Relaxed structures from a DFT study of these cases:
- interstitial Cl in Hf2Si (I4/mcm)
- off-center Cl on Hf's site in Hf2Si (I4/mcm)
- Cl on Si's site in Hf2Si (I4/mcm)

They can include metastable forms and reference structures, such as a clean host or a free molecule. Learned potentials proposed many of the starting structures, and made any amorphous part.

A periodic cell (ClHf128Si64), relaxed in r2SCAN:
193
Lattice="-13.1119 0 -10.3484 0 13.1119 -10.3484 0 -13.1119 -10.3484" pbc="T T T"
Si -13.091 0.097 -29.725
Hf -10.863 -1.041 -28.446
Hf -12.082 -2.25 -25.875
Hf -8.806 -1.029 -25.875
Hf -10.862 1.026 -25.876
Hf -12.082 4.304 -25.877
Si -13.111 -6.554 -24.576
Si -9.835 -3.279 -24.576
Si -6.568 0.007 -24.582
Si -9.834 3.272 -24.586
Si -13.104 6.543 -24.582
Hf -10.862 -7.583 -23.282
Hf -8.806 -5.528 -23.282
Hf -12.086 -4.304 -23.286
Hf -7.595 -2.243 -23.282
Hf -10.868 -1.032 -23.288
Hf -4.33 -1.012 -23.294
Hf -8.82 1.027 -23.291
Hf -12.081 2.238 -23.288
Hf -10.844 5.512 -23.295
Si -9.84 -3.278 -21.993
Si -6.587 0.013 -22.007
Si -9.832 3.271 -21.994
Si -13.068 6.48 -22.035
Hf -12.082 -8.795 -20.697
Hf -8.809 -7.581 -20.697
Hf -10.864 -5.526 -20.697
Hf -7.595 -4.308 -20.697
Hf -12.084 -2.252 -20.697
Hf -5.561 -2.222 -20.697
Hf -8.82 -1.029 -20.697
Hf -2.529 -0.749 -20.697
Hf -10.868 1.026 -20.697
Hf -4.434 1.156 -20.697
Hf -7.594 2.258 -20.697
Hf -12.074 4.264 -20.697
Hf -5.536 4.316 -20.697
Hf -8.796 5.518 -20.697
Hf -10.854 7.576 -20.697
Hf -11.727 10.933 -20.697
Si -9.831 -9.831 -19.403
Si -6.559 -6.559 -19.403
Si -9.84 -3.278 -19.401
Si -3.375 -3.298 -19.377
Si -6.587 0.013 -19.387
Si -9.832 3.271 -19.399
Si -3.291 3.309 -19.387
Si -13.068 6.48 -19.358
Si -6.549 6.554 -19.399
Si -9.758 9.79 -19.358
Hf -12.08 -10.835 -18.098
Hf -7.582 -8.808 -18.112
Hf -10.862 -7.583 -18.111
Hf -8.806 -5.528 -18.111
Hf -2.237 -5.527 -18.098
Hf -12.086 -4.304 -18.107
Hf -5.555 -4.31 -18.098
Hf -7.595 -2.243 -18.112
Hf -1.056 -2.222 -18.132
Hf -10.868 -1.032 -18.106
Hf -4.33 -1.012 -18.1
Hf -8.82 1.027 -18.102
Hf -2.266 1.052 -18.1
Hf -12.081 2.238 -18.106
Hf -5.546 2.268 -18.093
Hf -7.593 4.315 -18.103
Hf -10.844 5.512 -18.098
Hf -4.305 5.542 -18.102
Hf -8.79 7.566 -18.098
Hf -12.06 8.782 -18.099
Si -9.83 -9.833 -16.818
Si -13.111 -6.554 -16.817
Si -6.557 -6.56 -16.818
Si -9.835 -3.279 -16.817
Si -3.29 -3.272 -16.811
Si -6.568 0.007 -16.812
Si -0.006 0.012 -16.811
Si -9.834 3.272 -16.807
Si -3.285 3.29 -16.812
Si -13.104 6.543 -16.811
Si -6.55 6.556 -16.807
Si -9.821 9.826 -16.811
Hf -7.587 -10.86 -15.528
Hf -5.53 -8.803 -15.528
Hf -8.803 -7.587 -15.528
Hf -2.249 -7.584 -15.527
Hf -10.856 -5.534 -15.527
Hf -4.304 -5.528 -15.528
Hf -7.582 -4.307 -15.529
Hf -1.028 -4.308 -15.526
Hf -12.082 -2.25 -15.519
Hf -5.531 -2.246 -15.522
Hf -8.806 -1.029 -15.518
Hf -2.257 -1.021 -15.523
Hf -10.862 1.026 -15.517
Hf -4.311 1.033 -15.527
Hf -7.587 2.252 -15.518
Hf -1.032 2.253 -15.522
Hf -12.082 4.304 -15.517
Hf -5.53 4.309 -15.518
Hf -8.803 5.525 -15.518
Hf -2.249 5.528 -15.518
Hf -10.856 7.578 -15.518
Hf -4.304 7.584 -15.517
Hf -7.582 8.804 -15.517
Hf -5.531 10.866 -15.523
Si -3.285 -9.822 -14.234
Si -6.55 -6.556 -14.238
Si -9.821 -3.286 -14.234
Si -3.277 -3.276 -14.236
Si -6.553 0.005 -14.23
Si -0.002 -0.001 -14.236
Si -9.83 3.279 -14.228
Si -3.283 3.275 -14.23
Si -6.557 6.552 -14.228
Si -3.29 9.84 -14.234
Hf -5.546 -10.844 -12.952
Hf -2.266 -12.06 -12.945
Hf -7.593 -8.797 -12.942
Hf -1.035 -8.795 -12.933
Hf -4.305 -7.57 -12.943
Hf -8.79 -5.546 -12.947
Hf -2.246 -5.522 -12.939
Hf -12.06 -4.33 -12.946
Hf -5.516 -4.309 -12.94
Hf -7.556 -2.252 -12.949
Hf -1.026 -2.252 -12.944
Hf -10.863 -1.041 -12.948
Hf -4.302 -1.029 -12.939
Hf -8.797 1.032 -12.938
Hf -2.249 1.024 -12.939
Hf -12.08 2.277 -12.947
Hf -5.529 2.251 -12.933
Hf -7.582 4.304 -12.934
Hf -1.026 4.278 -12.949
Hf -4.31 5.519 -12.938
Hf -2.237 7.585 -12.948
Hf -5.555 8.802 -12.947
Hf -1.056 10.89 -12.913
Si -3.291 -9.802 -11.658
Si -9.758 -3.322 -11.687
Si -13.091 0.097 -11.668
Si -3.375 9.813 -11.668
Si -6.549 -6.558 -11.646
Si 0 -6.55 -11.644
Si -3.272 -3.276 -11.642
Si -6.547 -0.001 -11.645
Si -0.002 -0.006 -11.642
Si -9.831 3.281 -11.642
Si -3.277 3.269 -11.645
Si -6.559 6.553 -11.642
Hf -1.056 -10.829 -10.348
Hf -2.249 -7.57 -10.348
Hf -4.304 -5.522 -10.348
Hf -7.542 -4.315 -10.348
Hf -1.026 -4.305 -10.348
Hf -5.515 -2.249 -10.348
Hf -8.771 -1.038 -10.348
Hf -2.248 -1.03 -10.348
Hf -10.839 1.03 -10.348
Hf -4.302 1.024 -10.348
Hf -7.585 2.244 -10.348
Hf -1.029 2.237 -10.348
Hf -5.522 4.307 -10.348
Hf -2.24 5.493 -10.348
Hf -4.308 7.561 -10.348
Hf -1.099 8.449 -10.348
Cl -0.899 10.733 -10.348
Si 0 -6.55 -9.053
Si -3.272 -3.276 -9.055
Si -6.547 -0.001 -9.052
Si -0.002 -0.006 -9.055
Si -3.277 3.269 -9.052
Hf -1.035 -8.795 -7.763
Hf -2.246 -5.522 -7.758
Hf -5.516 -4.309 -7.757
Hf -1.026 -2.252 -7.753
Hf -4.302 -1.029 -7.757
Hf -8.797 1.032 -7.759
Hf -2.249 1.024 -7.757
Hf -5.529 2.251 -7.764
Hf -4.31 5.519 -7.759
Hf -7.556 -2.252 -7.747
Hf -1.026 4.278 -7.747
Si -3.277 -3.276 -6.461
Si -6.553 0.005 -6.467
Si -0.002 -0.001 -6.461
Si -3.283 3.275 -6.467
Hf -1.028 -4.308 -5.17
Hf -2.257 -1.021 -5.174
Hf -4.311 1.033 -5.17
Hf -1.032 2.253 -5.174
Si -0.006 0.012 -3.886

A periodic cell (ClHf128Si64), relaxed in r2SCAN:
193
Lattice="-13.1119 0 -10.3484 0 13.1119 -10.3484 0 -13.1119 -10.3484" pbc="T T T"
Hf -10.828 -0.995 -28.397
Hf -8.799 -1.026 -25.86
Hf -10.86 1.035 -25.86
Hf -12.08 4.289 -25.885
Hf -12.083 -2.249 -25.848
Si -13.11 -6.561 -24.571
Si -9.829 -3.28 -24.571
Si -6.558 0.003 -24.578
Si -9.831 3.276 -24.578
Hf -12.085 -4.305 -23.286
Hf -7.584 -2.249 -23.282
Hf -10.861 -1.027 -23.282
Hf -4.322 -1.023 -23.295
Hf -8.807 1.027 -23.283
Hf -12.083 2.25 -23.282
Hf -10.857 5.512 -23.295
Si -9.833 -3.278 -21.99
Si -6.558 0.002 -21.992
Si -9.832 3.276 -21.992
Hf -12.083 -8.806 -20.699
Hf -8.807 -7.583 -20.698
Hf -10.861 -5.529 -20.699
Hf -7.584 -4.307 -20.699
Hf -12.085 -2.251 -20.695
Hf -5.536 -2.244 -20.697
Hf -8.805 -1.026 -20.698
Hf -2.272 -1.006 -20.671
Hf -10.86 1.029 -20.698
Hf -4.316 1.038 -20.701
Hf -7.583 2.251 -20.7
Hf -12.078 4.298 -20.697
Hf -5.529 4.305 -20.7
Hf -8.796 5.518 -20.701
Hf -10.84 7.562 -20.671
Hf -11.922 11.024 -20.439
Si -9.831 -9.832 -19.403
Si -6.558 -6.559 -19.403
Si -9.829 -3.276 -19.409
Si -3.327 -3.261 -19.365
Si -13.11 0.005 -19.409
Si -6.557 0.006 -19.404
Si -0.017 0.049 -19.365
Si -9.828 3.277 -19.404
Si -3.284 3.279 -19.404
Si -13.095 6.507 -19.365
Si -6.555 6.55 -19.404
Si -9.785 9.817 -19.365
Hf -8.791 -12.069 -18.103
Hf -12.08 -10.845 -18.096
Hf -7.582 -8.808 -18.113
Hf -10.86 -7.591 -18.12
Hf -4.321 -7.599 -18.103
Hf -8.799 -5.53 -18.12
Hf -12.083 -4.307 -18.133
Hf -5.544 -4.31 -18.096
Hf -7.58 -2.244 -18.118
Hf -1.034 -2.244 -18.1
Hf -10.858 -1.024 -18.123
Hf -4.313 -1.02 -18.103
Hf -8.804 1.03 -18.111
Hf -2.258 1.035 -18.103
Hf -12.078 2.254 -18.118
Hf -5.528 2.25 -18.108
Hf -7.584 4.306 -18.108
Hf -10.854 5.521 -18.103
Hf -4.308 5.526 -18.111
Hf -8.799 7.576 -18.103
Hf -12.078 8.8 -18.1
Hf -2.283 -5.561 -18.049
Si -9.828 -9.834 -16.816
Si -6.556 -6.562 -16.816
Si -9.82 -3.275 -16.839
Si -3.292 -3.275 -16.794
Si -13.109 0.014 -16.839
Si -6.556 0.004 -16.816
Si -0.003 0.014 -16.794
Si -9.83 3.278 -16.816
Si -3.282 3.278 -16.816
Si -13.109 6.542 -16.794
Si -6.556 6.552 -16.816
Si -9.82 9.831 -16.794
Hf -10.828 -5.561 -15.584
Hf -7.582 -10.86 -15.52
Hf -5.53 -8.808 -15.52
Hf -8.791 -7.599 -15.529
Hf -2.252 -7.591 -15.512
Hf -4.313 -5.53 -15.512
Hf -7.567 -4.31 -15.537
Hf -1.029 -4.307 -15.5
Hf -12.078 -2.244 -15.533
Hf -5.532 -2.244 -15.514
Hf -8.799 -1.02 -15.53
Hf -2.254 -1.024 -15.51
Hf -10.854 1.035 -15.53
Hf -4.308 1.03 -15.521
Hf -7.584 2.25 -15.524
Hf -1.034 2.254 -15.514
Hf -12.078 4.302 -15.514
Hf -5.528 4.306 -15.524
Hf -8.804 5.526 -15.521
Hf -2.258 5.521 -15.53
Hf -10.858 7.58 -15.51
Hf -4.313 7.576 -15.53
Hf -7.58 8.8 -15.514
Hf -5.544 10.866 -15.537
Si -9.785 -3.261 -14.267
Si -13.095 0.049 -14.267
Si -0.017 6.507 -14.267
Si -3.327 9.817 -14.267
Si -3.281 -9.832 -14.229
Si -6.554 -6.559 -14.229
Si -3.283 -3.276 -14.223
Si -6.555 0.006 -14.228
Si -0.002 0.005 -14.223
Si -9.828 3.279 -14.228
Si -3.284 3.277 -14.228
Si -6.557 6.55 -14.228
Hf -11.922 -4.468 -13.193
Hf -10.84 -1.006 -12.961
Hf -2.272 7.562 -12.961
Hf -2.255 -12.068 -12.946
Hf -5.529 -10.861 -12.936
Hf -7.583 -8.807 -12.936
Hf -1.029 -8.806 -12.933
Hf -4.305 -7.583 -12.934
Hf -8.79 -5.533 -12.946
Hf -2.251 -5.529 -12.933
Hf -5.528 -4.307 -12.933
Hf -1.027 -2.251 -12.938
Hf -7.576 -2.244 -12.936
Hf -4.307 -1.026 -12.934
Hf -8.796 1.038 -12.931
Hf -2.252 1.029 -12.934
Hf -12.078 2.258 -12.936
Hf -5.529 2.251 -12.932
Hf -7.583 4.305 -12.932
Hf -1.034 4.298 -12.936
Hf -10.86 5.527 -12.934
Hf -4.316 5.518 -12.931
Hf -8.805 7.582 -12.934
Hf -5.536 8.8 -12.936
Si -3.28 -9.832 -11.644
Si -6.554 -6.558 -11.644
Si 0 -6.557 -11.642
Si -9.809 -3.278 -11.642
Si -3.279 -3.278 -11.642
Si -6.554 0.002 -11.64
Si 0 0.001 -11.642
Si -9.832 3.28 -11.64
Si -3.28 3.276 -11.64
Si 0 6.531 -11.642
Si -6.558 6.554 -11.64
Si -3.303 9.834 -11.642
Cl 0 9.834 -11.642
Hf -2.252 -7.585 -10.35
Hf -4.307 -5.53 -10.35
Hf -5.528 -2.249 -10.351
Hf -2.251 -1.027 -10.351
Hf -1.029 2.25 -10.351
Hf -1.034 -10.854 -10.348
Hf -7.576 -4.312 -10.348
Hf -1.027 -4.305 -10.346
Hf -8.79 -1.023 -10.338
Hf -10.857 1.044 -10.338
Hf -4.305 1.027 -10.35
Hf -7.583 2.251 -10.348
Hf -5.529 4.305 -10.348
Hf -2.255 5.512 -10.338
Hf -4.322 7.579 -10.338
Hf -1.19 8.644 -10.091
Si -0.002 -6.561 -9.061
Si -3.283 -3.28 -9.061
Si -6.554 0.003 -9.055
Si -3.281 3.276 -9.055
Hf -1.034 -8.81 -7.769
Hf -2.254 -5.532 -7.774
Hf -5.532 -4.312 -7.769
Hf -1.029 -2.249 -7.784
Hf -4.313 -1.026 -7.772
Hf -2.252 1.035 -7.772
Hf -5.53 2.252 -7.764
Hf -7.567 -2.246 -7.747
Hf -1.032 4.289 -7.747
Si -0.003 -6.57 -6.49
Si -3.292 -3.281 -6.49
Si -6.556 0.006 -6.468
Si -3.284 3.278 -6.468
Hf -1.034 -4.312 -5.184
Hf -2.283 -0.995 -5.235
Hf -4.321 1.043 -5.181
Hf -1.032 2.266 -5.188
Hf -1.19 -2.088 -2.845
Si 0 0.025 -1.294

A periodic cell (ClHf127Si64), relaxed in r2SCAN:
192
Lattice="-13.1119 0 -10.3484 0 13.1119 -10.3484 0 -13.1119 -10.3484" pbc="T T T"
Si -13.105 0.008 -29.739
Hf -10.846 -1.017 -28.444
Si -13.108 -0.001 -27.161
Hf -12.083 -2.252 -25.865
Hf -8.801 -1.027 -25.865
Hf -10.861 1.033 -25.865
Hf -12.095 4.311 -25.865
Si -9.833 -3.279 -24.578
Si -6.551 -0.002 -24.574
Si -9.835 3.278 -24.578
Hf -10.863 -7.583 -23.284
Hf -8.807 -5.527 -23.284
Hf -12.083 -4.307 -23.284
Hf -7.581 -2.253 -23.284
Hf -10.861 -1.029 -23.283
Hf -8.803 1.027 -23.284
Hf -12.087 2.249 -23.284
Hf -7.59 4.312 -23.281
Hf -10.868 5.501 -23.284
Cl -12.546 9.268 -22.488
Si -9.832 -3.279 -21.989
Si -6.551 -0.002 -21.992
Si -9.834 3.276 -21.988
Hf -10.922 7.644 -20.77
Hf -12.085 -8.807 -20.696
Hf -8.81 -7.58 -20.693
Hf -10.863 -5.527 -20.696
Hf -7.582 -4.304 -20.696
Hf -12.082 -2.251 -20.704
Hf -5.52 -2.251 -20.698
Hf -8.803 -1.028 -20.699
Hf -2.231 -1.047 -20.703
Hf -10.862 1.032 -20.701
Hf -4.298 1.02 -20.701
Hf -7.583 2.249 -20.699
Hf -12.09 4.282 -20.69
Hf -5.527 4.305 -20.699
Hf -8.825 5.547 -20.708
Hf -12.031 10.918 -20.622
Si -9.836 -9.826 -19.397
Si -6.563 -6.553 -19.397
Si -9.831 -3.276 -19.402
Si -3.286 -3.285 -19.391
Si -13.111 -0.002 -19.408
Si -6.552 0 -19.408
Si -9.831 3.282 -19.409
Si -3.278 3.274 -19.408
Si -6.56 6.553 -19.409
Si -9.817 9.847 -19.406
Hf -8.798 -12.071 -18.102
Hf -12.083 -10.859 -18.104
Hf -7.59 -8.8 -18.102
Hf -10.869 -7.576 -18.095
Hf -4.319 -7.591 -18.102
Hf -8.813 -5.521 -18.095
Hf -2.261 -5.544 -18.096
Hf -12.083 -4.307 -18.083
Hf -5.531 -4.307 -18.104
Hf -1.026 -2.252 -18.115
Hf -7.58 -2.246 -18.114
Hf -10.855 -1.024 -18.112
Hf -4.303 -1.031 -18.11
Hf -8.801 1.035 -18.114
Hf -2.247 1.025 -18.11
Hf -12.084 2.25 -18.113
Hf -5.53 2.252 -18.117
Hf -7.589 4.311 -18.117
Hf -1.032 4.302 -18.114
Hf -10.868 5.537 -18.128
Hf -4.313 5.523 -18.114
Hf -8.815 7.59 -18.128
Hf -12.079 8.801 -18.142
Si -9.837 -9.825 -16.807
Si -6.565 -6.553 -16.807
Si -9.824 -3.27 -16.817
Si -3.277 -3.282 -16.812
Si -6.553 0.003 -16.821
Si -9.836 3.285 -16.823
Si -3.281 3.275 -16.821
Si -6.563 6.558 -16.823
Si -9.83 9.837 -16.815
Hf -12.082 -2.226 -15.588
Hf -7.584 -10.861 -15.517
Hf -5.529 -8.806 -15.517
Hf -8.826 -7.564 -15.511
Hf -2.251 -7.589 -15.516
Hf -10.89 -5.499 -15.494
Hf -4.311 -5.529 -15.517
Hf -7.589 -4.295 -15.516
Hf -1.026 -4.307 -15.517
Hf -5.523 -2.246 -15.523
Hf -8.801 -1.018 -15.522
Hf -2.248 -1.03 -15.524
Hf -10.859 1.035 -15.529
Hf -4.304 1.026 -15.528
Hf -1.032 2.245 -15.523
Hf -7.584 2.255 -15.529
Hf -12.084 4.307 -15.524
Hf -5.533 4.306 -15.529
Hf -8.81 5.532 -15.528
Hf -2.26 5.523 -15.522
Hf -10.864 7.586 -15.53
Hf -4.313 7.581 -15.529
Hf -7.585 8.806 -15.524
Hf -5.53 10.86 -15.525
Si -3.276 -9.839 -14.226
Si -6.556 -6.555 -14.229
Si 0.001 -6.557 -14.23
Si -9.853 -3.265 -14.209
Si -3.275 -3.279 -14.23
Si -13.106 -0.007 -14.233
Si -6.549 0.01 -14.236
Si 0.001 -0.003 -14.23
Si -9.832 3.284 -14.232
Si -3.288 3.271 -14.236
Si -6.562 6.554 -14.232
Si -0.013 6.575 -14.209
Si -3.271 9.828 -14.233
Hf -10.833 -0.999 -12.958
Hf -2.279 7.555 -12.958
Hf -5.528 -10.862 -12.936
Hf -1.025 -8.809 -12.935
Hf -4.305 -7.587 -12.935
Hf -8.779 -5.521 -12.935
Hf -2.249 -5.529 -12.935
Hf -5.527 -4.303 -12.936
Hf -1.026 -2.252 -12.936
Hf -7.558 -2.229 -12.948
Hf -4.303 -1.028 -12.937
Hf -8.79 1.045 -12.935
Hf -2.25 1.025 -12.937
Hf -12.077 2.243 -12.938
Hf -5.532 2.254 -12.938
Hf -7.587 4.309 -12.935
Hf -1.049 4.28 -12.948
Hf -4.323 5.512 -12.935
Hf -5.521 8.799 -12.938
Hf -4.299 12.076 -12.94
Si -13.101 -0.017 -11.651
Si -3.261 9.823 -11.651
Si -3.276 -9.839 -11.644
Si -6.554 -6.556 -11.64
Si 0.001 -6.558 -11.641
Si -3.276 -3.279 -11.643
Si -9.715 -3.228 -11.628
Si -6.547 0.01 -11.639
Si 0.001 -0.002 -11.643
Si -9.834 3.284 -11.64
Si -3.288 3.269 -11.639
Si -0.05 6.437 -11.628
Si -6.562 6.556 -11.64
Hf -2.25 -7.587 -10.351
Hf -4.31 -5.527 -10.353
Hf -1.027 -4.308 -10.356
Hf -2.25 -1.028 -10.355
Hf -1.027 -10.87 -10.35
Hf -7.56 -4.3 -10.341
Hf -5.516 -2.24 -10.349
Hf -8.786 -1.003 -10.331
Hf -10.857 1.037 -10.344
Hf -4.304 1.026 -10.344
Hf -1.038 2.238 -10.349
Hf -7.585 2.254 -10.343
Hf -5.532 4.307 -10.343
Hf -2.275 5.508 -10.331
Hf -4.315 7.579 -10.344
Hf -1.084 8.753 -10.274
Si -0.002 -6.558 -9.053
Si -3.276 -3.279 -9.06
Si -0.013 6.539 -9.057
Si -6.548 0.008 -9.047
Si -3.286 3.27 -9.047
Hf -2.254 -5.535 -7.764
Hf -5.528 -4.306 -7.765
Hf -7.574 -2.244 -7.756
Hf -1.03 -2.248 -7.766
Hf -4.305 -1.027 -7.763
Hf -2.251 1.027 -7.763
Hf -5.531 2.253 -7.754
Hf -1.034 4.296 -7.756
Si -0.008 -6.566 -6.469
Si -3.282 -3.279 -6.479
Si -6.552 0.003 -6.463
Si 0.001 0.004 -6.479
Si -3.281 3.274 -6.463
Si -0.003 6.552 -6.466
Hf -1.052 -4.307 -5.24
Hf -2.245 -1.033 -5.198
Hf -4.303 1.025 -5.169
Hf -1.026 2.252 -5.177
Hf -1.059 -2.219 -2.626
Hf -2.242 1.021 -2.591

A periodic cell (ClHf128Si63), relaxed in r2SCAN:
192
Lattice="-13.1119 0 -10.3484 0 13.1119 -10.3484 0 -13.1119 -10.3484" pbc="T T T"
Hf -12.084 -2.254 -25.855
Hf -8.802 -1.028 -25.865
Hf -10.858 1.028 -25.855
Hf -12.084 4.309 -25.865
Si -9.831 -3.281 -24.573
Si -6.55 -0.001 -24.576
Si -9.831 3.281 -24.573
Hf -12.083 -4.311 -23.283
Hf -7.579 -2.251 -23.283
Hf -10.858 -1.029 -23.284
Hf -8.801 1.029 -23.283
Hf -12.083 2.254 -23.284
Hf -10.861 5.533 -23.283
Si -9.832 -3.28 -21.99
Si -6.547 0 -21.99
Si -9.832 3.28 -21.99
Hf -12.092 -8.822 -20.697
Hf -8.807 -7.587 -20.699
Hf -10.861 -5.533 -20.698
Hf -7.581 -4.306 -20.698
Hf -12.083 -2.254 -20.697
Hf -5.52 -2.246 -20.698
Hf -8.801 -1.029 -20.698
Hf -2.245 -1.04 -20.661
Hf -10.858 1.029 -20.697
Hf -4.29 1.02 -20.697
Hf -7.579 2.251 -20.698
Hf -12.083 4.311 -20.698
Hf -5.525 4.305 -20.699
Hf -8.806 5.531 -20.698
Hf -10.866 7.592 -20.698
Hf -12.072 10.867 -20.661
Si -9.833 -9.834 -19.401
Si -6.556 -6.556 -19.404
Si -9.831 -3.281 -19.407
Si -3.279 -3.278 -19.401
Si -6.55 0.001 -19.404
Si -9.831 3.281 -19.407
Si -3.278 3.279 -19.401
Si -6.556 6.556 -19.404
Si -9.834 9.833 -19.401
Si 0 0 -19.211
Hf -8.805 -12.08 -18.108
Hf -12.079 -10.851 -18.103
Hf -7.586 -8.806 -18.11
Hf -10.864 -7.587 -18.108
Hf -8.806 -5.53 -18.111
Hf -2.248 -5.525 -18.108
Hf -12.084 -4.309 -18.116
Hf -5.526 -4.306 -18.11
Hf -7.581 -2.251 -18.112
Hf -1.032 -2.261 -18.103
Hf -10.858 -1.028 -18.126
Hf -4.307 -1.032 -18.108
Hf -8.802 1.028 -18.116
Hf -2.261 1.032 -18.103
Hf -5.525 2.248 -18.108
Hf -12.084 2.254 -18.126
Hf -7.582 4.306 -18.111
Hf -1.032 4.307 -18.108
Hf -10.861 5.531 -18.112
Hf -4.306 5.526 -18.11
Hf -8.806 7.586 -18.11
Hf -12.08 8.805 -18.108
Hf -7.587 10.864 -18.108
Hf -10.851 12.079 -18.103
Si -9.833 -9.834 -16.81
Si -6.556 -6.556 -16.816
Si -9.833 -3.278 -16.823
Si -3.279 -3.278 -16.81
Si -6.556 -0.001 -16.816
Si 0 0 -16.788
Si -9.834 3.279 -16.823
Si -3.278 3.279 -16.81
Si -6.556 6.556 -16.816
Si -9.834 9.833 -16.81
Hf -7.581 -10.861 -15.52
Hf -5.526 -8.806 -15.522
Hf -8.806 -7.582 -15.521
Hf -2.248 -7.587 -15.525
Hf -10.864 -5.525 -15.525
Hf -4.306 -5.53 -15.521
Hf -7.586 -4.306 -15.522
Hf -1.028 -4.309 -15.516
Hf -12.079 -2.261 -15.53
Hf -5.531 -2.251 -15.52
Hf -8.805 -1.032 -15.525
Hf -2.254 -1.028 -15.507
Hf -10.851 1.032 -15.53
Hf -4.309 1.028 -15.516
Hf -7.587 2.248 -15.525
Hf -1.028 2.254 -15.507
Hf -12.08 4.307 -15.525
Hf -5.53 4.306 -15.521
Hf -8.806 5.526 -15.522
Hf -2.251 5.531 -15.52
Hf -10.861 7.581 -15.52
Hf -4.306 7.586 -15.522
Hf -7.582 8.806 -15.521
Hf -5.525 10.864 -15.525
Si -3.279 -9.834 -14.231
Si -6.556 -6.556 -14.228
Si -0.001 -6.562 -14.228
Si -9.833 -3.278 -14.231
Si -3.281 -3.281 -14.225
Si -6.562 0.001 -14.228
Si 0 0 -14.202
Si -9.834 3.279 -14.231
Si -3.281 3.281 -14.225
Si -6.556 6.556 -14.228
Si 0.001 6.562 -14.228
Si -3.278 9.833 -14.231
Hf -10.867 -1.04 -12.971
Hf -12.072 2.245 -12.971
Hf -5.52 -10.866 -12.934
Hf -7.581 -8.806 -12.935
Hf -1.02 -8.822 -12.935
Hf -4.305 -7.587 -12.934
Hf -8.807 -5.525 -12.934
Hf -2.251 -5.533 -12.934
Hf -12.092 -4.29 -12.935
Hf -5.531 -4.306 -12.935
Hf -1.029 -2.254 -12.936
Hf -7.592 -2.246 -12.934
Hf -4.311 -1.029 -12.934
Hf -8.822 1.02 -12.935
Hf -2.254 1.029 -12.936
Hf -5.533 2.251 -12.934
Hf -7.587 4.305 -12.934
Hf -1.029 4.311 -12.934
Hf -10.866 5.52 -12.934
Hf -4.306 5.531 -12.935
Hf -8.806 7.581 -12.935
Hf -2.246 7.592 -12.934
Hf -5.525 8.807 -12.934
Hf -4.29 12.092 -12.935
Si -3.271 -9.841 -11.642
Si -6.556 -6.556 -11.642
Si 0 -6.564 -11.642
Si -9.841 -3.271 -11.642
Si -3.28 -3.28 -11.642
Si -6.564 0 -11.642
Si 0 0 -11.642
Si -9.841 3.271 -11.642
Si -3.28 3.28 -11.642
Si -6.556 6.556 -11.642
Si 0 6.564 -11.642
Si -3.271 9.841 -11.642
Hf -7.587 -4.305 -10.35
Hf -4.305 7.587 -10.35
Hf -1.04 -10.867 -10.313
Hf -2.246 -7.592 -10.35
Hf -4.306 -5.531 -10.349
Hf -1.029 -4.311 -10.35
Hf -5.533 -2.251 -10.35
Hf -8.822 -1.02 -10.349
Hf -2.254 -1.029 -10.348
Hf -10.867 1.04 -10.313
Hf -4.311 1.029 -10.35
Hf -7.592 2.246 -10.35
Hf -1.029 2.254 -10.348
Hf -5.531 4.306 -10.349
Hf -2.251 5.533 -10.35
Hf -1.02 8.822 -10.349
Si 0.001 -6.562 -9.056
Si -3.281 -3.281 -9.059
Si -6.562 -0.001 -9.056
Si 0 0 -9.082
Si -3.281 3.281 -9.059
Si -0.001 6.562 -9.056
Hf -2.251 -5.531 -7.764
Hf -5.53 -4.306 -7.763
Hf -1.028 -2.254 -7.777
Hf -4.309 -1.028 -7.767
Hf -2.254 1.028 -7.777
Hf -5.531 2.251 -7.764
Hf -1.028 4.309 -7.767
Hf -4.306 5.53 -7.763
Si -0.001 -6.556 -6.468
Si -3.278 -3.279 -6.474
Si -6.556 0.001 -6.468
Si 0 0 -6.496
Si -3.279 3.278 -6.474
Si 0.001 6.556 -6.468
Hf -1.032 -4.307 -5.176
Hf -2.261 -1.032 -5.181
Hf -4.307 1.032 -5.176
Hf -1.032 2.261 -5.181
Si 0 0 -4.073
Hf -1.04 -2.245 -2.623
Hf -2.245 1.04 -2.623
Cl 0 0 -1.294
